Relaxed structures: P63/mmc MoTe2(0001) on P-3m1 CaZn2As2(0001)

4 cells of MoTe2(0001) on 3 of CaZn2As2(0001), with [2-1-10] along [1-100]; the film is strained by +1.0% and +1.0% in the plane and −0.6% along its normal. The learned potential PET-MAD placed the film on the substrate, for up to three pairs of terminations. DFT then relaxed up to 6 Å on each side of the interface, with the rest of the substrate held and the rest of the film rigid, and the same atoms of each slab alone.

The interface (24 As, 12 Ca, 16 Mo, 32 Te and 24 Zn atoms), relaxed in r2SCAN+rVV10:
108
Lattice="0 7.1596 0 -6.2004 -3.5798 0 0 0 67.2" pbc="T T F"
Zn -4.133 -2.385 6.959
Zn -2.067 1.195 6.959
Zn 0 4.774 6.959
As -2.07 -1.192 7.333
As -4.136 2.387 7.333
As -0.003 2.387 7.333
Ca -6.198 -3.575 9.273
Ca -4.131 0.005 9.273
Ca -2.064 3.585 9.273
As -4.134 -2.386 11.073
As -2.067 1.194 11.073
As 0 4.773 11.073
Zn -2.067 -1.193 11.841
Zn -4.134 2.386 11.841
Zn 0 2.386 11.841
Zn -4.134 -2.386 13.655
Zn -2.067 1.193 13.655
Zn 0 4.773 13.655
As -2.067 -1.193 14.427
As -4.134 2.386 14.427
As 0 2.386 14.427
Ca -4.134 0 16.229
Ca 0 0 16.229
Ca -2.067 3.58 16.229
As -4.134 -2.386 18.031
As -2.067 1.193 18.031
As 0 4.773 18.031
Zn -2.067 -1.193 18.803
Zn -4.134 2.386 18.803
Zn 0 2.386 18.803
Zn -4.134 -2.386 20.618
Zn -2.067 1.193 20.618
Zn 0 4.773 20.618
As -2.067 -1.193 21.39
As -4.134 2.386 21.39
As 0 2.386 21.39
Ca -4.134 0 23.192
Ca 0 0 23.192
Ca -2.067 3.58 23.192
As -4.134 -2.386 24.994
As -2.067 1.193 24.994
As 0 4.773 24.994
Zn -2.067 -1.193 25.766
Zn -4.134 2.386 25.766
Zn 0 2.386 25.766
Zn -4.134 -2.386 27.581
Zn -2.067 1.193 27.581
Zn 0 4.773 27.581
As -2.068 -1.194 28.349
As -4.133 2.386 28.338
As 0 2.387 28.35
Ca -4.133 0.017 30.135
Ca -6.188 3.57 30.127
Ca -2.083 3.572 30.136
As -6.188 1.207 32.036
As -2.076 1.196 32.038
As -4.139 4.752 32.038
Zn -0.002 2.39 32.436
Zn -2.071 -1.195 32.455
Zn -4.128 2.379 32.634
Te -0.806 0.396 35.64
Te -3.936 2.208 35.636
Te -0.839 3.97 35.65
Te -3.913 -1.353 35.652
Mo -5.986 -1.385 37.431
Mo -2.876 0.424 37.421
Mo -5.997 2.185 37.423
Mo -2.902 3.998 37.423
Te -3.917 -1.366 39.205
Te -0.817 0.403 39.206
Te -3.927 2.203 39.2
Te -0.832 3.982 39.206
Te -5.988 -1.379 42.688
Te -2.888 0.411 42.688
Te -5.988 2.201 42.688
Te -2.888 3.99 42.688
Mo -3.92 -1.381 44.473
Mo -0.82 0.409 44.473
Mo -3.92 2.199 44.473
Mo -0.82 3.989 44.473
Te -5.988 -1.382 46.259
Te -2.888 0.408 46.259
Te -5.988 2.197 46.259
Te -2.888 3.987 46.259
Te -3.923 -1.381 49.767
Te -0.822 0.408 49.767
Te -3.923 2.198 49.767
Te -0.822 3.988 49.767
Mo -5.992 -1.382 51.551
Mo -2.892 0.408 51.551
Mo -5.992 2.198 51.551
Mo -2.892 3.988 51.551
Te -3.923 -1.383 53.334
Te -0.823 0.407 53.334
Te -3.923 2.197 53.334
Te -0.823 3.987 53.334
Te -5.989 -1.375 56.704
Te -2.889 0.415 56.704
Te -5.989 2.205 56.704
Te -2.889 3.995 56.704
Mo -3.923 -1.377 58.485
Mo -0.823 0.413 58.485
Mo -3.923 2.203 58.485
Mo -0.823 3.993 58.485
Te -5.989 -1.379 60.267
Te -2.889 0.411 60.267
Te -5.989 2.201 60.267
Te -2.889 3.991 60.267

The strained slab of P63/mmc MoTe2(0001) alone (16 Mo and 32 Te atoms), relaxed in r2SCAN+rVV10:
48
Lattice="0 7.1596 0 -6.2004 -3.5798 0 0 0 38.4" pbc="T T F"
Te -3.922 -1.374 6.894
Te -0.822 0.416 6.894
Te -3.922 2.206 6.894
Te -0.822 3.995 6.894
Mo -5.992 -1.373 8.673
Mo -2.892 0.417 8.673
Mo -5.992 2.207 8.673
Mo -2.892 3.997 8.673
Te -3.922 -1.373 10.456
Te -0.822 0.417 10.456
Te -3.922 2.207 10.456
Te -0.822 3.996 10.456
Te -5.993 -1.367 13.928
Te -2.893 0.423 13.928
Te -5.993 2.213 13.928
Te -2.893 4.002 13.928
Mo -3.925 -1.368 15.712
Mo -0.825 0.421 15.712
Mo -3.925 2.211 15.712
Mo -0.825 4.001 15.712
Te -5.994 -1.37 17.498
Te -2.893 0.419 17.498
Te -5.994 2.209 17.498
Te -2.893 3.999 17.498
Te -3.928 -1.37 21.006
Te -0.828 0.42 21.006
Te -3.928 2.21 21.006
Te -0.828 4 21.006
Mo -5.997 -1.369 22.791
Mo -2.897 0.42 22.791
Mo -5.997 2.21 22.791
Mo -2.897 4 22.791
Te -3.928 -1.371 24.574
Te -0.828 0.419 24.574
Te -3.928 2.209 24.574
Te -0.828 3.999 24.574
Te -5.995 -1.363 27.944
Te -2.894 0.427 27.944
Te -5.995 2.217 27.944
Te -2.894 4.007 27.944
Mo -3.928 -1.365 29.725
Mo -0.828 0.425 29.725
Mo -3.928 2.215 29.725
Mo -0.828 4.005 29.725
Te -5.995 -1.367 31.506
Te -2.894 0.423 31.506
Te -5.995 2.213 31.506
Te -2.894 4.003 31.506
